Relaxed structures from a DFT study of Te substituting for Cu at the Σ5 (310)[001] symmetric tilt grain boundary in fcc Cu; one Te atom per 0.20 nm² of boundary, pulled along its normal at 0 K with the lateral lattice held, 40-site bicrystal 3.6 Å across at its narrowest with boundaries 12 Å apart

They can include metastable forms, forms that only their symmetry keeps from distorting, and reference structures, such as a clean host or a free molecule. Many lattices were held, and may come from another functional. Learned potentials proposed many of the starting structures, and made any amorphous part.

A periodic cell (38 Cu and 2 Te atoms), relaxed in r2SCAN with the lattice held, which leaves a compressive stress of 6.2 GPa along z:
40
Lattice="3.5828 0 0 0 5.6649 0 0 0 23.3143" pbc="T T T"
Cu 0.889 1.065 0.006
Te 2.681 4.735 0.01
Cu 0.888 3.143 1.246
Cu 2.68 1.47 1.687
Cu 0.888 5.454 2.242
Cu 2.68 3.745 2.836
Cu 0.888 2.005 3.368
Cu 2.679 0.324 3.92
Cu 0.888 4.28 4.441
Cu 2.679 2.559 5.026
Cu 0.888 0.854 5.567
Cu 2.679 4.813 6.105
Cu 0.888 3.108 6.646
Cu 2.68 1.388 7.231
Cu 0.888 5.343 7.752
Cu 2.68 3.661 8.304
Cu 0.888 1.922 8.835
Cu 2.68 0.213 9.429
Cu 0.888 4.196 9.984
Cu 2.68 2.522 10.426
Te 0.888 0.931 11.667
Cu 2.679 4.601 11.664
Cu 2.679 2.523 12.903
Cu 0.888 4.196 13.344
Cu 2.679 0.213 13.899
Cu 0.888 1.922 14.494
Cu 2.679 3.661 15.025
Cu 0.888 5.342 15.577
Cu 2.68 1.387 16.098
Cu 0.888 3.107 16.684
Cu 2.68 4.812 17.224
Cu 0.888 0.853 17.762
Cu 2.68 2.558 18.303
Cu 0.888 4.278 18.888
Cu 2.68 0.323 19.409
Cu 0.888 2.005 19.961
Cu 2.68 3.744 20.493
Cu 0.888 5.453 21.086
Cu 2.68 1.47 21.641
Cu 0.889 3.144 22.083

A periodic cell (38 Cu and 2 Te atoms), relaxed in r2SCAN with the lattice held, which leaves a compressive stress of 0.7 GPa along z:
40
Lattice="3.5828 0 0 0 5.6649 0 0 0 24.0137" pbc="T T T"
Cu 0.889 1.001 0.007
Te 2.68 4.656 0.011
Cu 0.888 3.079 1.286
Cu 2.679 1.404 1.76
Cu 0.887 5.401 2.329
Cu 2.678 3.693 2.931
Cu 0.887 1.968 3.468
Cu 2.678 0.288 4.045
Cu 0.886 4.249 4.576
Cu 2.678 2.54 5.176
Cu 0.887 0.846 5.73
Cu 2.678 4.81 6.288
Cu 0.886 3.117 6.841
Cu 2.678 1.407 7.442
Cu 0.886 5.369 7.973
Cu 2.678 3.689 8.552
Cu 0.886 1.965 9.089
Cu 2.677 0.256 9.691
Cu 0.887 4.254 10.26
Cu 2.678 2.579 10.736
Te 0.888 1.006 12.015
Cu 2.679 4.661 12.015
Cu 2.68 2.581 13.294
Cu 0.889 4.257 13.769
Cu 2.681 0.26 14.338
Cu 0.89 1.969 14.941
Cu 2.681 3.694 15.478
Cu 0.89 5.375 16.056
Cu 2.682 1.412 16.587
Cu 0.891 3.122 17.187
Cu 2.682 4.816 17.741
Cu 0.891 0.852 18.299
Cu 2.683 2.546 18.853
Cu 0.891 4.255 19.452
Cu 2.683 0.293 19.984
Cu 0.891 1.973 20.562
Cu 2.683 3.697 21.099
Cu 0.892 5.405 21.7
Cu 2.682 1.409 22.269
Cu 0.891 3.084 22.745

A periodic cell (38 Cu and 2 Te atoms), relaxed in r2SCAN with the lattice held, which leaves a tensile stress of 4.0 GPa along z:
40
Lattice="3.5828 0 0 0 5.6649 0 0 0 24.7131" pbc="T T T"
Cu 0.892 0.962 0.006
Te 2.684 4.596 0.006
Cu 0.892 3.041 1.33
Cu 2.683 1.363 1.837
Cu 0.892 5.37 2.423
Cu 2.683 3.662 3.031
Cu 0.891 1.95 3.571
Cu 2.683 0.271 4.173
Cu 0.891 4.238 4.715
Cu 2.683 2.537 5.329
Cu 0.891 0.852 5.896
Cu 2.683 4.823 6.47
Cu 0.891 3.138 7.037
Cu 2.683 1.436 7.651
Cu 0.891 5.404 8.193
Cu 2.682 3.725 8.795
Cu 0.891 2.013 9.335
Cu 2.682 0.304 9.944
Cu 0.891 4.312 10.531
Cu 2.682 2.635 11.037
Te 0.89 1.078 12.357
Cu 2.682 4.712 12.365
Cu 2.682 2.63 13.687
Cu 0.891 4.309 14.195
Cu 2.683 0.302 14.782
Cu 0.891 2.01 15.389
Cu 2.683 3.722 15.928
Cu 0.892 5.401 16.531
Cu 2.683 1.435 17.073
Cu 0.892 3.136 17.687
Cu 2.683 4.821 18.253
Cu 0.892 0.85 18.828
Cu 2.683 2.535 19.394
Cu 0.892 4.237 20.008
Cu 2.683 0.27 20.55
Cu 0.892 1.949 21.153
Cu 2.683 3.661 21.692
Cu 0.892 5.37 22.3
Cu 2.683 1.362 22.887
Cu 0.892 3.041 23.393

A periodic cell (38 Cu and 2 Te atoms), relaxed in r2SCAN with the lattice held, which leaves a tensile stress of 7.9 GPa along z:
40
Lattice="3.5828 0 0 0 5.6649 0 0 0 25.4126" pbc="T T T"
Cu 0.893 0.946 0
Te 2.685 4.554 0.006
Cu 0.894 3.015 1.387
Cu 2.685 1.33 1.918
Cu 0.894 5.345 2.534
Cu 2.686 3.637 3.14
Cu 0.894 1.934 3.679
Cu 2.686 0.256 4.305
Cu 0.894 4.223 4.859
Cu 2.686 2.529 5.484
Cu 0.895 0.849 6.06
Cu 2.686 4.824 6.651
Cu 0.895 3.144 7.227
Cu 2.686 1.45 7.852
Cu 0.894 5.417 8.406
Cu 2.686 3.739 9.032
Cu 0.894 2.036 9.571
Cu 2.686 0.328 10.178
Cu 0.894 4.342 10.792
Cu 2.685 2.658 11.324
Te 0.892 1.12 12.707
Cu 2.683 4.728 12.71
Cu 2.683 2.656 14.093
Cu 0.891 4.341 14.625
Cu 2.683 0.328 15.24
Cu 0.891 2.036 15.847
Cu 2.682 3.739 16.385
Cu 0.891 5.418 17.011
Cu 2.682 1.451 17.565
Cu 0.891 3.145 18.19
Cu 2.683 4.825 18.767
Cu 0.891 0.85 19.357
Cu 2.683 2.53 19.934
Cu 0.891 4.225 20.559
Cu 2.682 0.257 21.112
Cu 0.891 1.937 21.739
Cu 2.683 3.639 22.277
Cu 0.891 5.347 22.884
Cu 2.683 1.334 23.498
Cu 0.892 3.019 24.031

A periodic cell (38 Cu and 2 Te atoms), relaxed in r2SCAN with the lattice held, which leaves a tensile stress of 9.8 GPa along z:
40
Lattice="3.5828 0 0 0 5.6649 0 0 0 26.112" pbc="T T T"
Te 2.685 4.528 0.293
Cu 0.905 2.8 1.477
Cu 2.701 1.1 1.998
Cu 0.911 5.105 2.706
Cu 2.702 3.388 3.269
Cu 0.911 1.709 3.806
Cu 2.704 0.03 4.456
Cu 0.912 3.998 5.027
Cu 2.704 2.313 5.644
Cu 0.914 0.636 6.229
Cu 2.705 4.609 6.837
Cu 0.914 2.932 7.417
Cu 2.706 1.245 8.035
Cu 0.914 5.207 8.597
Cu 2.706 3.515 9.255
Cu 0.914 1.824 9.795
Cu 2.705 0.136 10.366
Cu 0.913 4.135 10.985
Cu 2.703 2.454 11.619
Cu 2.699 4.715 12.783
Te 0.899 1.145 13.347
Cu 2.678 2.871 14.533
Cu 0.883 4.572 15.052
Cu 2.673 0.566 15.763
Cu 0.882 2.283 16.325
Cu 2.672 3.962 16.862
Cu 0.88 5.641 17.512
Cu 2.671 1.673 18.084
Cu 0.879 3.358 18.701
Cu 2.67 5.035 19.285
Cu 0.878 1.062 19.893
Cu 2.669 2.738 20.474
Cu 0.877 4.426 21.092
Cu 2.669 0.463 21.654
Cu 0.878 2.155 22.312
Cu 2.669 3.847 22.852
Cu 0.878 5.534 23.423
Cu 2.67 1.535 24.042
Cu 0.88 3.216 24.676
Cu 0.884 0.955 25.839

A periodic cell (38 Cu and 2 Te atoms), relaxed in r2SCAN with the lattice held, which leaves a tensile stress of 10.9 GPa along z:
40
Lattice="3.5828 0 0 0 5.6649 0 0 0 26.8114" pbc="T T T"
Te 2.695 4.565 0.349
Cu 0.912 2.736 1.577
Cu 2.708 1.015 2.166
Cu 0.915 4.996 2.884
Cu 2.706 3.284 3.413
Cu 0.915 1.621 3.953
Cu 2.706 5.595 4.62
Cu 0.915 3.896 5.204
Cu 2.706 2.215 5.818
Cu 0.914 0.542 6.402
Cu 2.706 4.512 7.02
Cu 0.914 2.834 7.607
Cu 2.705 1.147 8.221
Cu 0.914 5.11 8.788
Cu 2.706 3.414 9.46
Cu 0.914 1.726 10.003
Cu 2.706 0.046 10.56
Cu 0.915 4.039 11.193
Cu 2.706 2.351 11.854
Cu 2.705 4.677 12.95
Te 0.917 1.104 13.75
Cu 2.673 2.936 14.984
Cu 0.875 4.657 15.571
Cu 2.665 0.677 16.288
Cu 0.876 2.388 16.818
Cu 2.667 4.05 17.359
Cu 0.875 0.076 18.025
Cu 2.667 1.775 18.609
Cu 0.876 3.456 19.224
Cu 2.666 5.129 19.808
Cu 0.875 1.158 20.425
Cu 2.667 2.836 21.013
Cu 0.875 4.523 21.626
Cu 2.667 0.56 22.194
Cu 0.876 2.257 22.865
Cu 2.667 3.945 23.409
Cu 0.876 5.626 23.966
Cu 2.666 1.632 24.599
Cu 0.876 3.32 25.26
Cu 0.876 0.995 26.354

A periodic cell (38 Cu and 2 Te atoms), relaxed in PBEsol with the lattice held, which leaves a compressive stress of 6.0 GPa along z:
40
Lattice="3.5692 0 0 0 5.6434 0 0 0 23.2259" pbc="T T T"
Cu 0.889 1.042 -0.001
Te 2.673 4.691 -0.001
Cu 0.889 3.12 1.231
Cu 2.673 1.454 1.659
Cu 0.889 5.421 2.214
Cu 2.674 3.722 2.81
Cu 0.889 1.987 3.346
Cu 2.674 0.315 3.889
Cu 0.889 4.256 4.414
Cu 2.674 2.543 4.996
Cu 0.889 0.845 5.538
Cu 2.674 4.792 6.073
Cu 0.889 3.093 6.615
Cu 2.674 1.38 7.198
Cu 0.889 5.321 7.723
Cu 2.674 3.649 8.266
Cu 0.889 1.914 8.801
Cu 2.674 0.216 9.397
Cu 0.889 4.181 9.951
Cu 2.674 2.516 10.381
Te 0.889 0.945 11.615
Cu 2.674 4.595 11.61
Cu 2.674 2.519 12.844
Cu 0.889 4.183 13.272
Cu 2.674 0.217 13.826
Cu 0.889 1.916 14.423
Cu 2.674 3.651 14.959
Cu 0.889 5.323 15.501
Cu 2.674 1.381 16.026
Cu 0.889 3.094 16.609
Cu 2.674 4.793 17.151
Cu 0.889 0.846 17.686
Cu 2.674 2.544 18.228
Cu 0.889 4.257 18.811
Cu 2.674 0.316 19.336
Cu 0.889 1.987 19.878
Cu 2.674 3.722 20.414
Cu 0.889 5.421 21.01
Cu 2.673 1.455 21.565
Cu 0.889 3.12 21.993

A periodic cell (38 Cu and 2 Te atoms), relaxed in PBEsol with the lattice held, which leaves a compressive stress of 0.2 GPa along z:
40
Lattice="3.5692 0 0 0 5.6434 0 0 0 23.9227" pbc="T T T"
Cu 0.881 0.983 -0.002
Te 2.665 4.618 0.005
Cu 0.881 3.059 1.271
Cu 2.666 1.391 1.732
Cu 0.881 5.372 2.299
Cu 2.666 3.673 2.904
Cu 0.881 1.953 3.447
Cu 2.666 0.282 4.016
Cu 0.881 4.232 4.551
Cu 2.666 2.53 5.148
Cu 0.881 0.842 5.703
Cu 2.665 4.795 6.26
Cu 0.881 3.107 6.813
Cu 2.665 1.406 7.411
Cu 0.881 5.355 7.946
Cu 2.665 3.683 8.516
Cu 0.881 1.963 9.057
Cu 2.666 0.265 9.662
Cu 0.881 4.245 10.229
Cu 2.666 2.576 10.692
Te 0.881 1.022 11.965
Cu 2.665 4.657 11.959
Cu 2.665 2.58 13.233
Cu 0.881 4.249 13.693
Cu 2.665 0.267 14.26
Cu 0.881 1.966 14.866
Cu 2.665 3.687 15.408
Cu 0.881 5.358 15.977
Cu 2.665 1.408 16.512
Cu 0.881 3.11 17.11
Cu 2.665 4.798 17.664
Cu 0.881 0.845 18.22
Cu 2.665 2.533 18.775
Cu 0.881 4.235 19.372
Cu 2.665 0.286 19.908
Cu 0.881 1.958 20.477
Cu 2.665 3.677 21.019
Cu 0.881 5.376 21.623
Cu 2.665 1.395 22.19
Cu 0.881 3.064 22.653

A periodic cell (38 Cu and 2 Te atoms), relaxed in PBEsol with the lattice held, which leaves a tensile stress of 4.7 GPa along z:
40
Lattice="3.5692 0 0 0 5.6434 0 0 0 24.6194" pbc="T T T"
Cu 0.88 0.943 0.004
Cu 0.88 3.023 1.319
Cu 2.665 1.349 1.811
Cu 0.88 5.339 2.392
Cu 2.664 3.64 3.007
Cu 0.88 1.932 3.551
Cu 2.665 0.261 4.145
Cu 0.88 4.215 4.691
Cu 2.665 2.52 5.303
Cu 0.88 0.84 5.87
Cu 2.665 4.798 6.444
Cu 0.88 3.117 7.01
Cu 2.665 1.422 7.622
Cu 0.88 5.377 8.169
Cu 2.665 3.706 8.762
Cu 0.88 1.998 9.306
Cu 2.665 0.298 9.923
Cu 0.88 4.289 10.503
Cu 2.664 2.614 10.994
Te 0.877 1.074 12.309
Cu 2.664 4.689 12.313
Cu 2.664 2.611 13.628
Cu 0.88 4.285 14.12
Cu 2.665 0.295 14.7
Cu 0.88 1.993 15.316
Cu 2.665 3.702 15.861
Cu 0.88 5.373 16.454
Cu 2.665 1.419 17.001
Cu 0.88 3.113 17.613
Cu 2.665 4.794 18.179
Cu 0.88 0.835 18.753
Cu 2.665 2.516 19.32
Cu 0.88 4.21 19.932
Cu 2.665 0.256 20.478
Cu 0.88 1.927 21.071
Cu 2.664 3.635 21.616
Cu 0.88 5.334 22.231
Cu 2.665 1.344 22.813
Cu 0.88 3.018 23.304
Te 2.663 4.56 24.616

A periodic cell (38 Cu and 2 Te atoms), relaxed in PBEsol with the lattice held, which leaves a tensile stress of 8.8 GPa along z:
40
Lattice="3.5692 0 0 0 5.6434 0 0 0 25.3162" pbc="T T T"
Cu 0.879 0.925 0.001
Cu 0.879 2.996 1.374
Cu 2.664 1.314 1.889
Cu 0.879 5.312 2.495
Cu 2.664 3.613 3.112
Cu 0.879 1.914 3.657
Cu 2.664 0.244 4.274
Cu 0.879 4.199 4.832
Cu 2.664 2.511 5.455
Cu 0.879 0.836 6.033
Cu 2.664 4.797 6.623
Cu 0.879 3.122 7.201
Cu 2.664 1.434 7.824
Cu 0.879 5.389 8.382
Cu 2.663 3.719 8.998
Cu 0.879 2.019 9.544
Cu 2.663 0.32 10.161
Cu 0.879 4.318 10.768
Cu 2.664 2.636 11.282
Te 0.881 1.112 12.651
Cu 2.664 4.702 12.662
Cu 2.664 2.628 14.031
Cu 0.879 4.308 14.55
Cu 2.663 0.312 15.151
Cu 0.878 2.01 15.77
Cu 2.663 3.711 16.316
Cu 0.879 5.381 16.933
Cu 2.663 1.426 17.49
Cu 0.879 3.114 18.113
Cu 2.664 4.79 18.691
Cu 0.879 0.828 19.281
Cu 2.664 2.504 19.858
Cu 0.879 4.192 20.481
Cu 2.664 0.237 21.039
Cu 0.879 1.907 21.656
Cu 2.664 3.607 22.202
Cu 0.879 5.306 22.818
Cu 2.664 1.309 23.426
Cu 0.879 2.992 23.94
Te 2.663 4.515 25.313

A periodic cell (38 Cu and 2 Te atoms), relaxed in PBEsol with the lattice held, which leaves a tensile stress of 11.7 GPa along z:
40
Lattice="3.5692 0 0 0 5.6434 0 0 0 26.013" pbc="T T T"
Te 2.668 4.481 0.007
Cu 0.882 2.975 1.446
Cu 2.666 1.284 1.976
Cu 0.882 5.286 2.616
Cu 2.667 3.587 3.227
Cu 0.882 1.893 3.771
Cu 2.666 0.224 4.41
Cu 0.882 4.177 4.978
Cu 2.666 2.495 5.61
Cu 0.882 0.823 6.199
Cu 2.666 4.789 6.8
Cu 0.882 3.117 7.389
Cu 2.666 1.434 8.021
Cu 0.881 5.387 8.59
Cu 2.666 3.718 9.227
Cu 0.882 2.025 9.771
Cu 2.666 0.326 10.386
Cu 0.882 4.327 11.021
Cu 2.666 2.636 11.554
Te 0.882 1.144 13.007
Cu 2.667 4.697 12.997
Cu 2.666 2.646 14.453
Cu 0.881 4.341 14.981
Cu 2.666 0.34 15.625
Cu 0.882 2.04 16.235
Cu 2.666 3.732 16.778
Cu 0.881 5.402 17.417
Cu 2.666 1.45 17.986
Cu 0.882 3.133 18.619
Cu 2.667 4.805 19.206
Cu 0.882 0.84 19.807
Cu 2.667 2.512 20.396
Cu 0.882 4.196 21.028
Cu 2.666 0.242 21.597
Cu 0.882 1.912 22.234
Cu 2.667 3.606 22.778
Cu 0.882 5.304 23.392
Cu 2.667 1.303 24.027
Cu 0.882 2.994 24.561
Cu 0.882 0.928 25.996

A periodic cell (38 Cu and 2 Te atoms), relaxed in PBEsol with the lattice held, which leaves a tensile stress of 12.8 GPa along z:
40
Lattice="3.5692 0 0 0 5.6434 0 0 0 26.7098" pbc="T T T"
Te 2.671 4.497 0.28
Cu 0.885 2.747 1.541
Cu 2.67 1.026 2.087
Cu 0.885 5.008 2.817
Cu 2.671 3.304 3.365
Cu 0.886 1.638 3.908
Cu 2.671 5.605 4.571
Cu 0.887 3.911 5.157
Cu 2.672 2.236 5.777
Cu 0.887 0.567 6.37
Cu 2.672 4.528 6.984
Cu 0.888 2.855 7.576
Cu 2.672 1.175 8.201
Cu 0.888 5.126 8.772
Cu 2.673 3.442 9.434
Cu 0.888 1.757 9.986
Cu 2.673 0.076 10.567
Cu 0.888 4.059 11.191
Cu 2.672 2.374 11.833
Cu 2.672 4.658 12.999
Te 0.879 1.126 13.635
Cu 2.664 2.874 14.897
Cu 0.878 4.595 15.438
Cu 2.663 0.612 16.169
Cu 0.878 2.317 16.719
Cu 2.662 3.984 17.262
Cu 0.878 0.017 17.924
Cu 2.662 1.71 18.51
Cu 0.877 3.386 19.13
Cu 2.662 5.055 19.723
Cu 0.877 1.094 20.338
Cu 2.661 2.767 20.929
Cu 0.877 4.447 21.554
Cu 2.661 0.497 22.125
Cu 0.877 2.181 22.787
Cu 2.661 3.866 23.339
Cu 0.877 5.546 23.92
Cu 2.662 1.564 24.543
Cu 0.879 3.25 25.186
Cu 0.878 0.964 26.348

A periodic cell (38 Cu and 2 Te atoms), relaxed in PBEsol with the lattice held, which leaves a tensile stress of 13.1 GPa along z:
40
Lattice="3.5692 0 0 0 5.6434 0 0 0 27.0581" pbc="T T T"
Te 2.686 4.522 0.314
Cu 0.885 2.714 1.604
Cu 2.669 0.984 2.184
Cu 0.883 4.956 2.909
Cu 2.668 3.254 3.443
Cu 0.885 1.593 3.99
Cu 2.668 5.555 4.658
Cu 0.884 3.861 5.249
Cu 2.668 2.186 5.867
Cu 0.883 0.519 6.46
Cu 2.667 4.477 7.077
Cu 0.882 2.803 7.672
Cu 2.668 1.123 8.295
Cu 0.883 5.074 8.867
Cu 2.667 3.387 9.533
Cu 0.883 1.704 10.089
Cu 2.667 0.027 10.66
Cu 0.883 4.006 11.289
Cu 2.667 2.316 11.946
Cu 2.666 4.642 13.07
Te 0.876 1.103 13.841
Cu 2.667 2.909 15.133
Cu 0.883 4.639 15.713
Cu 2.668 0.667 16.439
Cu 0.883 2.369 16.972
Cu 2.668 4.03 17.52
Cu 0.883 0.068 18.187
Cu 2.667 1.762 18.777
Cu 0.882 3.437 19.396
Cu 2.667 5.105 19.988
Cu 0.882 1.146 20.606
Cu 2.666 2.82 21.2
Cu 0.882 4.5 21.822
Cu 2.666 0.55 22.394
Cu 0.882 2.237 23.062
Cu 2.666 3.919 23.617
Cu 0.881 5.597 24.187
Cu 2.665 1.618 24.818
Cu 0.882 3.307 25.475
Cu 0.88 0.981 26.598

A periodic cell (38 Cu and 2 Te atoms), relaxed in PBEsol with the lattice held, which leaves a tensile stress of 13.1 GPa along z:
40
Lattice="3.5692 0 0 0 5.6434 0 0 0 27.2323" pbc="T T T"
Te 2.694 4.543 0.329
Cu 0.884 2.702 1.646
Cu 2.668 0.966 2.246
Cu 0.883 4.934 2.959
Cu 2.668 3.234 3.488
Cu 0.884 1.576 4.04
Cu 2.668 5.534 4.706
Cu 0.884 3.841 5.298
Cu 2.669 2.167 5.915
Cu 0.884 0.5 6.506
Cu 2.668 4.457 7.124
Cu 0.884 2.783 7.719
Cu 2.669 1.103 8.339
Cu 0.884 5.053 8.911
Cu 2.669 3.365 9.58
Cu 0.884 1.684 10.136
Cu 2.668 0.008 10.698
Cu 0.885 3.985 11.335
Cu 2.669 2.292 11.997
Cu 2.669 4.647 13.095
Te 0.883 1.075 13.945
Cu 2.665 2.916 15.269
Cu 0.879 4.654 15.865
Cu 2.664 0.685 16.58
Cu 0.88 2.386 17.108
Cu 2.665 4.043 17.66
Cu 0.88 0.085 18.327
Cu 2.665 1.778 18.919
Cu 0.881 3.451 19.537
Cu 2.666 5.119 20.128
Cu 0.881 1.161 20.746
Cu 2.666 2.835 21.341
Cu 0.881 4.516 21.96
Cu 2.666 0.566 22.533
Cu 0.882 2.253 23.203
Cu 2.667 3.935 23.757
Cu 0.882 5.61 24.321
Cu 2.666 1.634 24.958
Cu 0.882 3.326 25.621
Cu 0.883 0.974 26.719

A periodic cell (38 Cu and 2 Te atoms), relaxed in RPBE with the lattice held, which leaves a compressive stress of 4.4 GPa along z:
40
Lattice="3.6801 0 0 0 5.8187 0 0 0 23.9472" pbc="T T T"
Cu 0.913 1.072 0.001
Te 2.755 4.837 0.006
Cu 0.913 3.214 1.271
Cu 2.753 1.501 1.721
Cu 0.913 5.59 2.292
Cu 2.753 3.835 2.902
Cu 0.913 2.048 3.452
Cu 2.752 0.322 4.014
Cu 0.913 4.385 4.555
Cu 2.753 2.62 5.155
Cu 0.913 0.87 5.712
Cu 2.753 4.937 6.266
Cu 0.913 3.187 6.823
Cu 2.753 1.422 7.424
Cu 0.913 5.486 7.964
Cu 2.753 3.759 8.526
Cu 0.912 1.972 9.075
Cu 2.753 0.218 9.686
Cu 0.913 4.306 10.257
Cu 2.753 2.593 10.708
Te 0.912 0.972 11.975
Cu 2.752 4.736 11.977
Cu 2.752 2.592 13.244
Cu 0.912 4.306 13.695
Cu 2.753 0.218 14.266
Cu 0.912 1.972 14.876
Cu 2.753 3.76 15.425
Cu 0.913 5.487 15.988
Cu 2.753 1.423 16.528
Cu 0.913 3.189 17.129
Cu 2.753 4.938 17.685
Cu 0.913 0.871 18.24
Cu 2.753 2.621 18.797
Cu 0.913 4.387 19.397
Cu 2.752 0.323 19.937
Cu 0.913 2.05 20.5
Cu 2.753 3.837 21.049
Cu 0.912 5.591 21.659
Cu 2.753 1.503 22.23
Cu 0.913 3.218 22.682

A periodic cell (38 Cu and 2 Te atoms), relaxed in RPBE with the lattice held, which leaves a compressive stress of 0.1 GPa along z:
40
Lattice="3.6801 0 0 0 5.8187 0 0 0 24.6656" pbc="T T T"
Cu 0.91 1.009 0.001
Te 2.751 4.757 0.005
Cu 0.91 3.155 1.311
Cu 2.75 1.439 1.797
Cu 0.91 5.542 2.381
Cu 2.75 3.789 3
Cu 0.91 2.017 3.555
Cu 2.75 0.29 4.145
Cu 0.91 4.362 4.695
Cu 2.75 2.608 5.311
Cu 0.91 0.869 5.881
Cu 2.75 4.942 6.457
Cu 0.91 3.203 7.027
Cu 2.75 1.448 7.642
Cu 0.91 5.52 8.193
Cu 2.75 3.793 8.783
Cu 0.91 2.022 9.337
Cu 2.751 0.268 9.957
Cu 0.911 4.37 10.539
Cu 2.75 2.655 11.027
Te 0.911 1.054 12.337
Cu 2.751 4.802 12.334
Cu 2.751 2.657 13.644
Cu 0.911 4.373 14.13
Cu 2.75 0.27 14.714
Cu 0.91 2.024 15.333
Cu 2.751 3.795 15.888
Cu 0.91 5.522 16.477
Cu 2.75 1.45 17.028
Cu 0.91 3.205 17.644
Cu 2.75 4.944 18.214
Cu 0.91 0.871 18.79
Cu 2.75 2.609 19.36
Cu 0.91 4.364 19.975
Cu 2.75 0.293 20.526
Cu 0.91 2.019 21.115
Cu 2.75 3.79 21.67
Cu 0.91 5.545 22.289
Cu 2.751 1.442 22.873
Cu 0.91 3.158 23.36

A periodic cell (38 Cu and 2 Te atoms), relaxed in RPBE with the lattice held, which leaves a tensile stress of 3.6 GPa along z:
40
Lattice="3.6801 0 0 0 5.8187 0 0 0 25.384" pbc="T T T"
Cu 0.915 0.969 0.004
Cu 0.915 3.12 1.354
Cu 2.754 1.398 1.875
Cu 0.914 5.51 2.477
Cu 2.755 3.757 3.101
Cu 0.914 1.998 3.658
Cu 2.754 0.271 4.273
Cu 0.915 4.347 4.836
Cu 2.755 2.6 5.465
Cu 0.914 0.869 6.047
Cu 2.754 4.948 6.642
Cu 0.914 3.216 7.225
Cu 2.754 1.47 7.855
Cu 0.915 5.546 8.417
Cu 2.754 3.82 9.032
Cu 0.914 2.06 9.589
Cu 2.755 0.306 10.215
Cu 0.915 4.419 10.817
Cu 2.754 2.698 11.334
Te 0.914 1.112 12.683
Cu 2.755 4.839 12.696
Cu 2.755 2.689 14.047
Cu 0.915 4.41 14.567
Cu 2.755 0.298 15.168
Cu 0.915 2.051 15.793
Cu 2.754 3.811 16.35
Cu 0.914 5.537 16.965
Cu 2.755 1.462 17.528
Cu 0.914 3.209 18.157
Cu 2.755 4.939 18.74
Cu 0.914 0.861 19.334
Cu 2.754 2.592 19.917
Cu 0.914 4.339 20.547
Cu 2.754 0.263 21.11
Cu 0.915 1.989 21.724
Cu 2.754 3.749 22.281
Cu 0.914 5.503 22.909
Cu 2.754 1.39 23.509
Cu 0.915 3.111 24.026
Te 2.758 4.698 25.374

A periodic cell (38 Cu and 2 Te atoms), relaxed in RPBE with the lattice held, which leaves a tensile stress of 6.5 GPa along z:
40
Lattice="3.6801 0 0 0 5.8187 0 0 0 26.1024" pbc="T T T"
Cu 0.912 0.955 0.002
Te 2.753 4.654 -0.002
Cu 0.913 3.096 1.414
Cu 2.753 1.371 1.962
Cu 0.913 5.491 2.591
Cu 2.753 3.737 3.213
Cu 0.912 1.987 3.771
Cu 2.753 0.26 4.411
Cu 0.913 4.334 4.985
Cu 2.753 2.595 5.625
Cu 0.913 0.868 6.22
Cu 2.752 4.95 6.831
Cu 0.912 3.224 7.425
Cu 2.753 1.484 8.066
Cu 0.912 5.56 8.64
Cu 2.752 3.833 9.279
Cu 0.911 2.083 9.837
Cu 2.752 0.33 10.461
Cu 0.912 4.45 11.089
Cu 2.751 2.725 11.636
Te 0.911 1.16 13.039
Cu 2.751 4.86 13.058
Cu 2.751 2.714 14.463
Cu 0.911 4.441 15.015
Cu 2.751 0.322 15.642
Cu 0.911 2.076 16.264
Cu 2.751 3.825 16.822
Cu 0.911 5.553 17.463
Cu 2.752 1.478 18.037
Cu 0.911 3.219 18.677
Cu 2.751 4.946 19.271
Cu 0.911 0.863 19.882
Cu 2.752 2.591 20.477
Cu 0.912 4.331 21.117
Cu 2.752 0.256 21.691
Cu 0.912 1.983 22.331
Cu 2.752 3.733 22.889
Cu 0.912 5.487 23.511
Cu 2.752 1.368 24.14
Cu 0.912 3.093 24.688

A periodic cell (38 Cu and 2 Te atoms), relaxed in RPBE with the lattice held, which leaves a tensile stress of 8.6 GPa along z:
40
Lattice="3.6801 0 0 0 5.8187 0 0 0 26.8208" pbc="T T T"
Te 2.745 4.607 0
Cu 0.91 3.081 1.488
Cu 2.75 1.351 2.061
Cu 0.911 5.474 2.719
Cu 2.75 3.722 3.335
Cu 0.91 1.98 3.891
Cu 2.75 0.254 4.552
Cu 0.91 4.328 5.138
Cu 2.749 2.594 5.788
Cu 0.909 0.871 6.393
Cu 2.75 4.96 7.014
Cu 0.91 3.237 7.618
Cu 2.749 1.503 8.269
Cu 0.909 5.578 8.856
Cu 2.748 3.852 9.516
Cu 0.909 2.11 10.071
Cu 2.749 0.358 10.688
Cu 0.908 4.482 11.349
Cu 2.748 2.75 11.917
Te 0.905 1.21 13.388
Cu 2.748 4.871 13.428
Cu 2.748 2.726 14.897
Cu 0.909 4.457 15.473
Cu 2.749 0.336 16.126
Cu 0.909 2.088 16.745
Cu 2.749 3.832 17.301
Cu 0.909 5.56 17.962
Cu 2.75 1.487 18.547
Cu 0.909 3.223 19.198
Cu 2.75 4.947 19.802
Cu 0.91 0.861 20.423
Cu 2.75 2.585 21.028
Cu 0.91 4.321 21.678
Cu 2.75 0.247 22.264
Cu 0.909 1.975 22.924
Cu 2.75 3.719 23.48
Cu 0.911 5.472 24.098
Cu 2.75 1.35 24.754
Cu 0.909 3.082 25.326
Cu 0.911 0.948 26.812
